Relaxed point defects in MgHgSi2As4 (I-4)

Each is one defect in a periodic cell, named by the atoms that it adds and removes. Nearby atoms may have rearranged, and its site needn't be the most stable one. Unless it was free, the lattice is the bulk crystal's, which may come from another functional.

One interstitial As atom (As25Hg6Mg6Si12, charge -2, atomic moments summing to 0.5 μB), loosely relaxed in r2SCAN:
49
Lattice="-8.8508 2.9503 -5.4391 -2.9503 8.8508 5.4391 2.9503 8.8508 -5.4391" pbc="T T T"
Hg -5.961 8.784 -8.133
Si -2.921 11.757 -8.127
As -7.272 13.031 -6.873
As -7.319 6.95 -6.787
As -4.34 10.442 -6.774
Si -5.668 5.702 -5.5
Mg -8.724 8.734 -5.498
Si 0.065 11.649 -5.452
Si -5.866 11.744 -5.492
Mg -8.735 14.689 -5.506
Mg -2.938 8.669 -5.412
Si -5.907 17.674 -5.409
As -5.492 8.192 -4.614
As -3.624 6.225 -4.519
As 1.308 7.371 -4.166
As -4.549 13.241 -4.223
As -7.046 4.393 -4.086
As -1.21 10.173 -4.111
As -7.206 10.363 -4.102
As -7.124 16.157 -4.096
Hg -9.05 11.788 -2.852
Hg -2.913 11.727 -2.763
Si -5.812 14.66 -2.819
Hg -8.7 6.013 -2.745
Si 0.072 8.777 -2.722
Si -5.921 9.004 -2.525
Hg -3.976 6.797 -2.036
As -7.277 13.266 -1.603
As -4.339 15.962 -1.452
As -1.336 1.601 -1.354
As -4.251 4.044 -1.42
As -1.361 7.53 -1.352
As -1.396 13.422 -1.359
As -10.335 10.055 -1.325
As -7.282 7.613 -1.186
As -4.41 10.218 -1.175
Mg -5.738 5.768 -0.073
Si -2.87 8.802 -0.057
Mg -11.697 11.788 0.04
Si -2.917 14.676 -0.027
Mg -5.861 11.969 0.16
As -1.708 10.396 1.215
As -1.661 4.395 1.29
As -4.117 7.317 1.319
As -7.602 10.363 1.304
As -4.194 13.41 1.534
Hg -5.85 8.855 2.649
Si -2.925 11.772 2.632
Si -2.909 5.843 2.699

One interstitial Mg atom (As24Hg6Mg7Si12, charge +2), relaxed in r2SCAN:
49
Lattice="-8.8508 2.9503 -5.4391 -2.9503 8.8508 5.4391 2.9503 8.8508 -5.4391" pbc="T T T"
Mg -5.891 11.792 -10.833
Hg -5.891 8.862 -8.195
Hg -5.931 14.773 -8.149
As -7.409 7.193 -6.794
As -4.424 10.577 -6.816
As -7.406 13.059 -6.771
Si -5.972 5.908 -5.467
Mg -2.942 8.974 -5.496
Si -5.902 11.814 -5.466
Si -5.902 17.672 -5.457
Mg -8.832 8.823 -5.387
Si 0.001 11.797 -5.409
Mg -8.846 14.734 -5.435
Mg -2.964 14.766 -5.427
Mg -2.947 5.891 -5.176
As -7.167 4.426 -4.094
As -4.692 7.436 -4.135
As 1.239 7.395 -4.105
As -7.099 10.281 -4.119
As -1.245 10.298 -4.094
As -4.65 13.293 -4.126
As -7.157 16.193 -4.121
Hg -8.951 11.62 -2.856
Hg -2.93 11.839 -2.755
Si -5.902 14.744 -2.777
Si -5.916 2.969 -2.744
Si -5.888 8.878 -2.674
Si 0.008 8.851 -2.727
Si -0.003 14.749 -2.701
Hg -2.934 5.906 -2.376
As -4.376 10.095 -1.357
As -7.412 13.466 -1.395
As -4.386 16.028 -1.389
As -1.434 1.696 -1.269
As -4.488 4.167 -1.276
As -7.34 7.592 -1.337
As -1.381 7.626 -1.254
As -10.371 10.09 -1.287
As -1.425 13.468 -1.336
Mg -5.911 11.673 -0.064
Si -2.949 8.843 0.026
Si -2.888 14.729 -0.024
As -1.718 4.464 1.343
As -4.204 7.338 1.341
As -7.645 10.355 1.312
As -1.7 10.354 1.347
As -4.155 13.187 1.309
Hg -5.791 9.029 2.574
Si -2.941 11.76 2.776

One interstitial Mg atom (As24Hg6Mg7Si12, charge +1, atomic moments summing to 0.5 μB), relaxed in r2SCAN:
49
Lattice="-8.8508 2.9503 -5.4391 -2.9503 8.8508 5.4391 2.9503 8.8508 -5.4391" pbc="T T T"
Mg -5.885 11.805 -10.83
Hg -5.915 8.853 -8.2
Hg -5.918 14.77 -8.143
As -7.41 7.172 -6.785
As -4.425 10.57 -6.821
As -7.406 13.058 -6.775
Si -5.948 5.907 -5.464
Mg -2.958 8.963 -5.477
Si -5.894 11.815 -5.474
Mg -8.825 8.823 -5.382
Si -0.002 11.805 -5.405
Mg -8.851 14.732 -5.431
Si -5.908 17.686 -5.449
Mg -2.96 5.888 -5.196
As -7.15 4.426 -4.087
As 1.237 7.401 -4.114
As -4.707 7.45 -4.101
As -7.083 10.283 -4.128
As -1.243 10.292 -4.092
As -4.639 13.299 -4.139
As -7.159 16.194 -4.121
Hg -8.968 11.582 -2.939
Hg -2.944 11.82 -2.755
Si -5.91 14.73 -2.782
Si -5.906 2.973 -2.725
Si -0.002 8.837 -2.717
Si -5.9 8.908 -2.69
Si -0.007 14.746 -2.687
Hg -2.942 5.91 -2.473
As -7.419 13.442 -1.418
As -4.39 16.031 -1.407
As -1.426 1.71 -1.266
As -4.478 4.181 -1.264
As -7.342 7.62 -1.341
As -1.391 7.604 -1.252
As -10.374 10.095 -1.282
As -4.39 10.095 -1.335
As -1.44 13.463 -1.333
Mg -5.907 5.94 0.003
Si -2.93 8.842 0.027
Mg -5.898 11.696 -0.031
Si -2.907 14.726 -0.016
As -4.192 7.343 1.349
As -7.641 10.361 1.328
As -1.714 4.463 1.359
As -1.692 10.35 1.356
As -4.148 13.2 1.361
Hg -5.788 9.023 2.592
Si -2.914 11.74 2.753

One interstitial Hg atom (As24Hg7Mg6Si12, charge +2), relaxed in r2SCAN:
49
Lattice="-8.8508 2.9503 -5.4391 -2.9503 8.8508 5.4391 2.9503 8.8508 -5.4391" pbc="T T T"
Hg -5.611 14.38 -8.18
Hg -6.067 8.924 -8.058
Si -2.946 11.772 -8.108
As -4.468 10.568 -6.754
Mg -7.4 15.89 -6.798
As -7.481 7.167 -6.705
As -7.488 13.078 -6.739
Si -5.92 5.932 -5.456
Mg -3.062 8.834 -5.43
Mg 2.832 8.815 -5.443
Si -5.961 11.81 -5.42
Si -0.115 11.799 -5.379
Mg -3.03 14.757 -5.421
Si -5.914 17.766 -5.332
As -7.051 4.23 -4.262
As -4.705 7.376 -4.055
As 1.153 7.422 -4.082
As -7.206 10.279 -4.122
As -1.366 10.279 -4.1
As -4.719 13.309 -4.108
As -7.225 16.263 -4.023
Hg -3.066 11.751 -2.757
Hg -2.971 5.913 -2.67
Si -5.968 8.845 -2.726
Si -0.111 8.863 -2.711
Si -5.953 14.736 -2.722
Hg -8.766 11.717 -2.592
Hg -2.984 17.688 -2.556
As -1.588 13.522 -1.392
As -4.5 4.235 -1.288
As -7.441 7.607 -1.307
As -1.509 7.619 -1.27
As -10.417 10.081 -1.292
As -4.559 10.118 -1.306
As -7.376 13.516 -1.308
As -4.535 15.995 -1.293
As -1.533 1.73 -1.233
Si -3.058 8.862 -0.011
Mg -5.947 11.832 0.04
Si -3.041 14.756 0.043
Mg -0.105 5.89 0.064
Hg -0.407 11.733 0.24
As -4.332 7.409 1.335
As -1.791 4.423 1.42
As -7.568 10.344 1.423
As -4.249 13.245 1.376
As -1.868 10.17 1.582
Si -3.078 5.965 2.659
Si -3.049 11.815 2.801

One interstitial Si atom (As24Hg6Mg6Si13, charge +4), loosely relaxed in r2SCAN:
49
Lattice="-8.8508 2.9503 -5.4391 -2.9503 8.8508 5.4391 2.9503 8.8508 -5.4391" pbc="T T T"
Hg -5.811 8.927 -8.108
As -7.351 7.185 -6.817
As -4.361 10.614 -6.73
As -7.373 13.13 -6.723
Mg -2.896 8.915 -5.477
Mg -8.807 2.979 -5.395
Si -5.927 5.929 -5.447
Si -5.888 11.839 -5.447
Mg -8.662 14.718 -5.196
As -4.657 7.503 -4.219
As -7.169 10.323 -4.187
As -7.115 4.427 -4.098
As -1.19 10.298 -4.099
As -4.666 13.35 -4.089
As 1.318 7.492 -3.996
As -7.053 16.279 -4.034
Hg -2.911 11.838 -3.006
Si -5.946 8.886 -2.831
Si -5.895 2.959 -2.732
Hg -8.785 5.899 -2.707
Si -5.834 14.817 -2.673
Hg -3.255 6.082 -2.581
Si 0.032 8.913 -2.648
Hg -8.659 11.668 -2.526
As -1.426 7.553 -1.372
As -1.448 1.647 -1.308
As -4.416 4.159 -1.338
As -7.28 7.654 -1.348
As -10.402 10.078 -1.314
As -7.347 13.58 -1.346
As -4.383 16.062 -1.303
As -4.518 10.031 -1.141
As -1.323 13.55 -1.073
Si -2.934 11.768 -0.294
Mg -5.913 5.854 -0.074
Si -2.899 2.952 -0.002
Mg 0.008 5.867 -0.037
Si -2.992 8.612 0.023
Si -8.813 8.863 -0.03
Mg -6.072 11.878 0.092
Si -2.879 14.952 0.064
As -4.074 13.219 1.247
As -1.628 4.407 1.321
As -1.828 10.319 1.279
As -4.271 7.22 1.39
As -7.62 10.335 1.358
Si -2.881 5.819 2.661
Hg -5.877 8.887 2.678
Si -2.955 11.786 2.836

One interstitial Si atom (As24Hg6Mg6Si13, charge +3, atomic moments summing to 0.5 μB), loosely relaxed in r2SCAN:
49
Lattice="-8.8508 2.9503 -5.4391 -2.9503 8.8508 5.4391 2.9503 8.8508 -5.4391" pbc="T T T"
Hg -5.849 8.915 -8.129
As -7.335 7.182 -6.774
As -4.369 10.583 -6.745
As -7.38 13.091 -6.744
Mg -2.917 8.885 -5.465
Si -5.887 11.82 -5.456
Mg -8.817 2.983 -5.408
Si -5.905 5.912 -5.423
Mg -8.826 8.824 -5.448
Mg -8.709 14.738 -5.303
As -4.652 7.473 -4.164
As -7.128 4.422 -4.089
As 1.304 7.46 -4.052
As -7.152 10.321 -4.15
As -1.196 10.285 -4.119
As -4.673 13.353 -4.121
As -7.096 16.253 -4.052
Hg -2.933 11.821 -3.015
Si -5.955 8.855 -2.789
Si -5.9 2.956 -2.727
Hg -8.821 5.902 -2.711
Si 0.032 8.879 -2.684
Si -5.855 14.803 -2.692
Hg -3.18 6.033 -2.57
Hg -8.647 11.696 -2.504
As -1.404 7.555 -1.356
As -1.455 1.674 -1.301
As -4.449 4.169 -1.309
As -7.326 7.627 -1.339
As -10.372 10.102 -1.307
As -4.431 10.079 -1.268
As -7.301 13.565 -1.297
As -4.399 16.059 -1.329
As -1.393 13.521 -1.218
Si -2.932 11.794 -0.165
Si -2.919 2.961 0.004
Mg -5.902 5.898 -0.039
Si -2.95 8.699 -0.003
Si -8.831 8.855 -0.014
Si -2.9 14.894 0.018
Mg -5.986 11.823 0.065
As -1.654 4.433 1.324
As -7.617 10.349 1.342
As -4.233 7.295 1.364
As -1.741 10.292 1.375
As -4.137 13.295 1.365
Si -2.877 5.888 2.663
Hg -5.885 8.902 2.681
Si -2.938 11.802 2.848

As in place of one Mg atom (As25Hg6Mg5Si12, charge +3), relaxed in r2SCAN:
48
Lattice="-8.8508 2.9503 -5.4391 -2.9503 8.8508 5.4391 2.9503 8.8508 -5.4391" pbc="T T T"
Hg -5.768 8.801 -8.074
Si -2.971 11.702 -8.132
Hg -6.048 14.823 -8.075
As -7.401 7.145 -6.78
As -4.381 10.504 -6.677
As -7.395 13.055 -6.726
Si -5.929 5.853 -5.517
Si -5.9 11.797 -5.423
Si -0.039 11.78 -5.372
Si -5.918 17.723 -5.38
Mg -2.999 8.754 -5.324
As -7.26 4.389 -4.054
As 1.356 7.371 -4.071
As -7.17 10.293 -4.12
As -1.274 10.279 -4.085
As -4.639 13.314 -4.131
As -7.15 16.184 -4.112
As -4.776 7.293 -4.046
Hg -8.769 11.93 -2.811
Hg -2.986 17.582 -2.789
Hg -2.945 5.954 -2.703
Si -5.945 8.862 -2.718
Si 0.042 8.909 -2.73
Hg -3.002 11.808 -2.735
Si -5.876 14.754 -2.729
As -1.461 1.615 -1.363
As -4.399 4.162 -1.385
As -1.399 7.589 -1.373
As -10.335 10.211 -1.39
As -1.442 13.489 -1.381
As -7.427 7.647 -1.341
As -4.457 10.103 -1.347
As -7.302 13.485 -1.318
As -4.464 16.016 -1.296
Mg -5.916 5.886 -0.082
Si -2.924 8.862 -0.076
Si -2.912 14.74 -0.079
Mg 0.008 5.896 -0.025
Mg -5.826 11.837 0.023
Mg 0 11.834 -0.026
As -4.208 7.363 1.229
As -1.719 4.494 1.307
As -7.57 10.366 1.33
As -1.684 10.351 1.265
As -4.143 13.312 1.383
Si -3.031 5.934 2.669
Si -2.874 11.777 2.681
As -2.949 8.841 5.431

As in place of one Hg atom (As25Hg5Mg6Si12, charge +3), relaxed in r2SCAN:
48
Lattice="-8.8508 2.9503 -5.4391 -2.9503 8.8508 5.4391 2.9503 8.8508 -5.4391" pbc="T T T"
Hg -5.917 8.884 -8.167
Si -2.931 11.799 -8.062
As -5.893 14.746 -8.144
As -7.4 7.166 -6.799
As -4.41 10.541 -6.755
As -7.383 13.119 -6.793
Si -5.915 5.953 -5.46
Mg -2.96 8.838 -5.458
Mg -8.809 8.865 -5.494
Si 0.021 11.727 -5.463
Si -5.864 11.807 -5.437
Mg -2.917 14.706 -5.373
Si -5.966 17.689 -5.404
As -7.182 4.423 -4.059
As -4.637 7.383 -4.114
As 1.254 7.388 -4.145
As -7.188 10.334 -4.139
As -1.278 10.3 -4.123
As -4.689 13.317 -4.079
As -7.189 16.197 -4.079
Hg -2.878 5.914 -2.751
Si -5.912 8.848 -2.824
Si 0.009 8.854 -2.812
Hg -3.009 11.786 -2.75
Hg -8.853 11.844 -2.723
Si -5.956 14.751 -2.696
Hg -2.957 17.683 -2.668
Si 0.02 14.733 -2.646
As -1.408 1.68 -1.37
As -7.376 7.543 -1.357
As -1.483 13.475 -1.354
As -4.381 4.242 -1.304
As -1.389 7.648 -1.333
As -4.538 10.03 -1.307
As -10.313 10.115 -1.33
As -7.38 13.471 -1.289
As -4.472 16 -1.345
Si -2.942 8.836 -0.026
Mg -5.903 11.8 0.014
Mg -0.048 11.86 0.028
Si -2.96 14.748 -0.036
Mg -0.023 17.664 -0.028
As -4.121 7.295 1.334
As -1.701 10.333 1.306
As -7.642 10.386 1.334
As -4.189 13.246 1.301
As -1.625 4.397 1.369
Si -2.925 11.806 2.673

Mg in place of one As atom (As23Hg6Mg7Si12, charge +1), loosely relaxed in r2SCAN:
48
Lattice="-8.8508 2.9503 -5.4391 -2.9503 8.8508 5.4391 2.9503 8.8508 -5.4391" pbc="T T T"
Hg -5.955 8.644 -8.296
Si -3.028 11.694 -8.161
Hg -5.977 14.639 -8.18
As -4.508 10.379 -6.913
As -7.431 7.146 -6.695
As -7.47 13.003 -6.733
Si -5.768 11.817 -5.543
Si -5.9 5.849 -5.441
Mg 2.884 8.82 -5.419
Mg -8.854 8.865 -5.353
Si -0.051 11.786 -5.389
Si -5.952 17.692 -5.43
Mg -3.138 8.881 -5.335
Mg -4.077 13.623 -4.634
As -7.117 10.383 -4.162
As -7.167 4.337 -4.122
As -1.279 10.218 -4.115
As -7.08 16.101 -4.134
As -4.713 7.314 -3.968
As 1.213 7.361 -4.044
Si -6.017 8.879 -2.758
Si -0.049 8.798 -2.669
Hg -8.787 11.817 -2.671
Si -5.669 14.752 -2.737
Hg -2.853 5.702 -2.618
Hg -3.08 17.699 -2.619
Hg -2.727 11.642 -2.476
As -7.278 13.558 -1.38
As -1.519 1.693 -1.299
As -7.434 7.553 -1.342
As -10.37 10.119 -1.347
As -4.52 10.098 -1.306
As -1.5 13.58 -1.286
As -1.516 7.582 -1.235
As -4.555 16.114 -1.161
As -4.703 4.111 -1.114
Mg -4.959 6.729 -1.062
Mg -5.981 11.818 -0.019
Mg -0.017 11.804 0.015
Si -3.042 14.82 0.05
Si -2.983 8.901 0.095
As -7.61 10.334 1.318
As -4.212 13.177 1.334
As -1.751 4.437 1.357
As -4.291 7.381 1.372
As -1.703 10.376 1.404
Si -2.985 5.917 2.701
Si -2.972 11.784 2.798

Mg in place of one As atom (As23Hg6Mg7Si12, charge +3), relaxed in r2SCAN:
48
Lattice="-8.8508 2.9503 -5.4391 -2.9503 8.8508 5.4391 2.9503 8.8508 -5.4391" pbc="T T T"
Hg -5.973 8.784 -8.309
As -4.34 10.449 -6.939
As -7.373 7.193 -6.769
As -7.342 13.072 -6.848
Si -5.913 11.605 -5.713
Mg -8.806 14.749 -5.484
Si -5.925 5.923 -5.429
Mg -3.011 8.853 -5.412
As -7.145 4.386 -4.151
As 1.262 7.45 -4.152
As -7.146 10.267 -4.167
As -1.217 10.257 -4.198
As -7.077 16.182 -4.165
As -4.633 7.357 -4.094
Mg -5.444 12.27 -3.142
Si -5.872 2.961 -2.779
Hg -8.813 5.946 -2.819
Hg -2.957 5.877 -2.672
Si -5.907 8.789 -2.747
Si 0.008 8.846 -2.72
Hg -8.85 11.876 -2.747
Hg -2.584 11.754 -2.605
Si -5.862 14.921 -2.635
As -1.486 7.651 -1.352
As -10.305 10.154 -1.375
As -4.517 10.197 -1.406
As -1.419 1.749 -1.336
As -4.496 4.198 -1.299
As -7.361 7.569 -1.318
As -7.294 13.556 -1.347
As -1.389 13.623 -1.319
As -4.395 16.108 -1.294
Mg -0.091 5.908 -0.052
Si -2.941 2.97 -0.032
Mg -5.842 5.95 0.012
Si -8.829 8.899 -0.04
Si -2.937 8.945 -0.04
Si -2.963 14.79 0.029
Mg -5.915 11.851 0.113
As -1.724 4.46 1.317
As -4.198 7.444 1.312
As -7.575 10.347 1.322
As -1.684 10.42 1.298
As -4.185 13.289 1.357
Si -2.909 5.981 2.655
Hg -5.856 8.928 2.744
Si -2.929 11.843 2.718
Mg -2.938 8.87 5.38

Mg in place of one As atom (As23Hg6Mg7Si12, charge -1), loosely relaxed in r2SCAN:
48
Lattice="-8.8508 2.9503 -5.4391 -2.9503 8.8508 5.4391 2.9503 8.8508 -5.4391" pbc="T T T"
Hg -5.852 8.642 -8.332
Hg -6.051 14.771 -8.105
As -4.39 10.387 -6.961
As -7.457 7.203 -6.765
As -7.44 12.968 -6.754
Si -5.769 11.749 -5.648
Si -0.033 11.773 -5.481
Si -5.9 17.657 -5.458
Si -6.038 5.924 -5.369
Mg -8.823 14.684 -5.415
Mg -2.987 8.932 -5.348
Mg -3.092 14.5 -5.277
As -7.109 10.262 -4.161
As -7.008 16.031 -4.151
As -7.24 4.396 -4.05
As -4.705 7.403 -4.102
As 1.286 7.399 -4.064
As -1.268 10.36 -4.043
Mg -5.075 12.362 -3.294
Hg -2.473 12.713 -3.337
Si -5.908 2.895 -2.79
Hg -2.977 5.89 -2.763
Si -0.014 8.858 -2.762
Si -5.94 8.804 -2.682
Hg -8.648 11.875 -2.708
Si -5.785 14.723 -2.544
As -4.473 10.246 -1.524
As -1.453 1.7 -1.358
As -4.481 4.186 -1.397
As -1.512 7.643 -1.378
As -10.226 10.183 -1.386
As -7.357 7.489 -1.268
As -7.395 13.628 -1.202
As -1.243 13.655 -1.164
As -4.43 16.122 -1.203
Si -2.999 8.972 -0.096
Mg -0.076 5.964 -0.019
Mg -5.929 11.825 0.005
Si -2.905 14.824 0.015
As -4.229 7.37 1.208
As -1.746 4.485 1.301
As -7.585 10.32 1.279
As -4.168 13.27 1.293
As -1.709 10.336 1.353
Si -2.903 6.023 2.704
Hg -5.88 8.821 2.685
Si -2.96 11.814 2.704
Mg -2.947 8.835 5.409

Mg in place of one As atom (As23Hg6Mg7Si12, charge -3), loosely relaxed in r2SCAN:
48
Lattice="-8.8508 2.9503 -5.4391 -2.9503 8.8508 5.4391 2.9503 8.8508 -5.4391" pbc="T T T"
Mg -5.921 11.784 -10.833
Hg -5.844 8.583 -8.208
Si -2.971 11.723 -8.157
Hg -6.03 14.83 -7.919
As -4.422 10.408 -6.877
As -7.443 7.13 -6.663
As -7.457 12.946 -6.723
Si -5.639 11.952 -5.581
Mg -2.983 8.813 -5.429
Si -0.018 11.773 -5.434
Mg -8.813 14.761 -5.438
Si -6.016 5.748 -5.318
Mg -3.407 14.274 -5.059
As -7.035 10.357 -4.158
As -6.993 16.156 -4.203
As 1.297 7.291 -4.061
As -4.725 7.369 -4.104
As -1.208 10.225 -4.125
As -7.304 4.373 -3.915
Si -5.221 14.875 -3.276
Hg -3.009 12.077 -3.238
Mg -5.656 12.373 -2.984
Si 0.017 8.791 -2.764
Hg -3.059 5.891 -2.669
Si -5.922 8.826 -2.705
Hg -8.695 11.976 -2.549
As -10.31 10.196 -1.395
As -4.464 10.193 -1.395
As -1.435 1.714 -1.332
As -1.502 7.616 -1.34
As -1.429 13.494 -1.34
As -7.251 13.826 -1.321
As -4.432 16.039 -1.326
As -4.566 4.191 -1.239
As -7.278 7.552 -1.213
Si -8.848 8.892 -0.06
Mg -0.022 5.975 0.04
Si -3.019 8.893 -0.004
Si -2.927 14.767 -0.039
Mg -5.985 11.923 0.051
As -4.269 7.263 1.218
As -1.713 4.46 1.349
As -7.568 10.349 1.32
As -1.71 10.359 1.346
As -4.196 13.291 1.361
Si -2.967 5.945 2.712
Hg -5.827 8.8 2.735
Si -2.947 11.825 2.729

Mg in place of one As atom (As23Hg6Mg7Si12, charge +2, atomic moments summing to 0.5 μB), relaxed in r2SCAN:
48
Lattice="-8.8508 2.9503 -5.4391 -2.9503 8.8508 5.4391 2.9503 8.8508 -5.4391" pbc="T T T"
Hg -5.993 8.681 -8.273
Si -3.009 11.726 -8.167
Hg -5.948 14.665 -8.209
As -4.476 10.409 -6.893
As -7.445 13.032 -6.751
As -7.425 7.144 -6.696
Si -5.838 11.768 -5.537
Si -5.898 5.855 -5.439
Mg 2.891 8.83 -5.432
Mg -8.867 8.853 -5.354
Si -0.05 11.783 -5.383
Si -5.932 17.709 -5.43
Mg -3.105 8.858 -5.346
Mg -4.024 13.622 -4.676
As -7.164 4.342 -4.132
As 1.21 7.384 -4.067
As -1.275 10.214 -4.108
As -7.144 10.377 -4.132
As -7.09 16.135 -4.124
As -4.703 7.314 -3.978
Si -6.007 8.872 -2.753
Si -0.046 8.793 -2.651
Hg -8.85 11.817 -2.665
Si -5.759 14.76 -2.727
Si -0.032 14.757 -2.734
Hg -2.847 5.721 -2.635
Hg -3.062 17.708 -2.624
Hg -2.733 11.627 -2.464
As -7.302 13.524 -1.384
As -1.52 1.697 -1.296
As -7.426 7.547 -1.335
As -10.378 10.108 -1.335
As -4.523 10.092 -1.304
As -1.495 13.562 -1.29
As -1.512 7.58 -1.225
As -4.53 16.07 -1.209
As -4.697 4.122 -1.11
Mg -4.943 6.737 -1.059
Mg -5.974 11.812 -0.016
Mg -0.016 11.799 0.021
Si -2.984 8.895 0.096
Si -3.03 14.792 0.059
As -7.6 10.341 1.33
As -4.217 13.174 1.34
As -1.751 4.431 1.36
As -4.29 7.372 1.382
As -1.713 10.38 1.396
Si -2.977 11.783 2.798

Mg in place of one As atom (As23Hg6Mg7Si12, charge -2, atomic moments summing to 0.4 μB), relaxed in r2SCAN:
48
Lattice="-8.8508 2.9503 -5.4391 -2.9503 8.8508 5.4391 2.9503 8.8508 -5.4391" pbc="T T T"
Hg -5.95 8.725 -8.262
Hg -5.943 14.798 -8.018
As -4.405 10.429 -6.932
As -7.45 12.976 -6.774
As -7.415 7.148 -6.718
Si -5.677 11.926 -5.665
Si -5.934 5.837 -5.398
Mg -8.851 8.894 -5.394
Mg -3.008 8.913 -5.368
Si -0.022 11.795 -5.422
Mg -8.832 14.729 -5.434
Mg -3.64 14.139 -4.915
As -7.006 10.31 -4.156
As -7.111 16.226 -4.174
As -4.669 7.363 -4.084
As 1.259 7.38 -4.118
As -1.221 10.279 -4.089
As -7.203 4.393 -4.033
Hg -2.908 12.128 -3.115
Mg -5.523 12.327 -3.113
Si -5.549 14.921 -2.975
Si -0.014 8.809 -2.755
Si -5.878 2.904 -2.747
Si -5.91 8.772 -2.662
Hg -8.683 11.924 -2.69
Hg -3.072 5.844 -2.599
As -4.411 10.135 -1.407
As -10.278 10.198 -1.403
As -7.177 13.718 -1.396
As -1.46 1.728 -1.345
As -1.481 7.582 -1.325
As -1.399 13.532 -1.278
As -4.613 4.212 -1.18
As -7.293 7.498 -1.153
As -4.442 16.127 -1.249
Mg 0.005 0.015 -0.008
Si -3.02 8.821 0.01
Si -8.851 8.887 -0.045
Mg -5.873 11.85 0.009
Si -2.954 14.779 -0.018
As -4.302 7.201 1.233
As -1.724 10.33 1.339
As -7.54 10.36 1.291
As -1.698 4.457 1.361
As -4.2 13.295 1.379
Si -2.949 5.942 2.726
Hg -5.824 8.796 2.695
Si -2.944 11.814 2.721

Mg in place of one Si atom (As24Hg6Mg7Si11, charge -2), relaxed in r2SCAN:
48
Lattice="-8.8508 2.9503 -5.4391 -2.9503 8.8508 5.4391 2.9503 8.8508 -5.4391" pbc="T T T"
Mg -5.904 11.79 -10.837
Hg -5.789 8.7 -8.22
Si -2.949 11.742 -8.145
Hg -5.992 14.79 -8.028
As -4.347 10.41 -6.788
As -7.388 7.139 -6.736
As -7.393 12.981 -6.695
Si -5.8 11.707 -5.483
Si -5.982 5.797 -5.372
Mg -8.845 8.868 -5.448
Mg -2.885 8.835 -5.324
As -7.188 16.209 -4.333
As -4.611 13.217 -4.249
As -4.712 7.377 -4.109
As -7.139 10.306 -4.116
As -1.177 10.323 -4.051
As -7.237 4.384 -3.963
As 1.324 7.356 -4.007
Hg -2.935 5.9 -2.797
Hg -2.992 11.832 -2.809
Si -5.924 8.848 -2.719
Si 0.047 8.83 -2.709
Hg -8.794 11.909 -2.723
Mg -5.906 14.758 -2.73
Hg -2.987 17.677 -2.626
As -4.406 4.178 -1.366
As -10.374 10.208 -1.437
As -1.499 13.542 -1.392
As -1.411 1.693 -1.336
As -7.375 7.643 -1.302
As -1.462 7.602 -1.349
As -4.462 10.136 -1.346
As -7.425 13.474 -1.183
As -4.394 16.056 -1.187
Mg -5.907 5.851 -0.062
Si -8.957 8.913 -0.072
Mg -0.042 11.847 -0.122
Si -2.919 2.946 -0.013
Si -2.97 8.873 -0.028
Mg -5.951 11.8 0.042
Si -2.898 14.828 0.02
As -1.708 4.481 1.332
As -4.241 7.375 1.287
As -7.63 10.305 1.327
As -1.699 10.385 1.281
As -4.152 13.254 1.297
Si -2.988 5.944 2.687
Si -2.929 11.815 2.715

Mg in place of one Si atom (As24Hg6Mg7Si11, charge -1, atomic moments summing to 0.5 μB), relaxed in r2SCAN:
48
Lattice="-8.8508 2.9503 -5.4391 -2.9503 8.8508 5.4391 2.9503 8.8508 -5.4391" pbc="T T T"
Mg -5.902 11.792 -10.823
Hg -5.769 8.687 -8.164
Si -2.949 11.743 -8.142
Hg -5.99 14.794 -8.053
As -4.329 10.412 -6.765
As -7.385 7.135 -6.726
As -7.385 12.982 -6.723
Si -5.822 11.703 -5.493
Si -5.978 5.797 -5.359
Mg -8.841 8.875 -5.447
Mg -2.876 8.811 -5.318
As -7.235 16.216 -4.402
As -4.603 13.252 -4.311
As -4.705 7.373 -4.104
As -7.146 10.321 -4.11
As -7.233 4.381 -3.961
As 1.336 7.348 -3.992
As -1.192 10.322 -4.043
Hg -2.937 5.896 -2.788
Hg -3.026 11.844 -2.782
Si 0.038 8.821 -2.705
Si -5.918 8.858 -2.733
Hg -8.802 11.903 -2.701
Mg -5.911 14.775 -2.715
Hg -2.955 17.696 -2.632
As -4.398 4.166 -1.366
As -10.385 10.206 -1.429
As -1.505 13.547 -1.391
As -1.411 1.696 -1.317
As -7.373 7.646 -1.331
As -1.465 7.6 -1.345
As -4.468 10.139 -1.341
As -7.43 13.479 -1.192
As -4.357 16.062 -1.206
Mg -0.08 11.773 -0.15
Mg -5.879 5.889 -0.111
Si -8.926 8.923 -0.09
Si -2.923 2.945 0.002
Si -2.969 8.87 -0.023
Mg -5.958 11.799 0.041
Si -2.897 14.819 0.049
As -1.703 4.483 1.328
As -4.249 7.378 1.285
As -7.627 10.301 1.337
As -1.712 10.375 1.304
As -4.16 13.244 1.303
Si -2.981 5.944 2.679
Si -2.935 11.815 2.733

Hg in place of one As atom (As23Hg7Mg6Si12, charge +1), relaxed in r2SCAN:
48
Lattice="-8.8508 2.9503 -5.4391 -2.9503 8.8508 5.4391 2.9503 8.8508 -5.4391" pbc="T T T"
Hg -5.99 8.656 -8.307
Si -2.968 11.725 -8.189
Hg -5.994 14.681 -8.111
As -4.39 10.31 -6.969
As -7.449 7.152 -6.728
As -7.435 12.943 -6.734
Si -5.848 11.539 -5.653
Si -5.972 5.881 -5.396
Si -0.007 11.778 -5.426
Mg -8.835 14.706 -5.415
Si -5.906 17.696 -5.445
Mg -3.071 8.887 -5.298
As -7.192 4.36 -4.068
As -4.696 7.336 -4.052
As 1.249 7.39 -4.083
As -7.155 10.238 -4.13
As -1.237 10.258 -4.11
As -7.079 16.122 -4.137
Hg -5.029 13.182 -4.022
Hg -8.775 11.857 -2.758
Hg -3.01 5.84 -2.652
Si -5.937 8.795 -2.712
Si -0.032 8.797 -2.699
Hg -2.675 11.689 -2.479
Si -5.83 14.942 -2.492
As -10.3 10.131 -1.359
As -1.447 1.692 -1.3
As -4.52 4.123 -1.278
As -7.393 7.537 -1.304
As -1.51 7.575 -1.316
As -4.499 10.122 -1.343
As -7.357 13.579 -1.291
As -1.427 13.583 -1.261
As -4.425 16.195 -1.139
Mg -0.073 5.886 0.026
Mg -5.803 5.953 -0.013
Si -2.976 8.874 0.001
Mg -5.922 11.849 -0.02
Mg 0.002 17.669 -0.002
Si -2.994 14.791 0.061
As -7.578 10.35 1.284
As -1.725 10.362 1.35
As -1.744 4.429 1.367
As -4.216 7.399 1.383
As -4.231 13.252 1.359
Si -2.937 5.937 2.722
Hg -5.928 8.915 2.743
Si -2.977 11.802 2.742
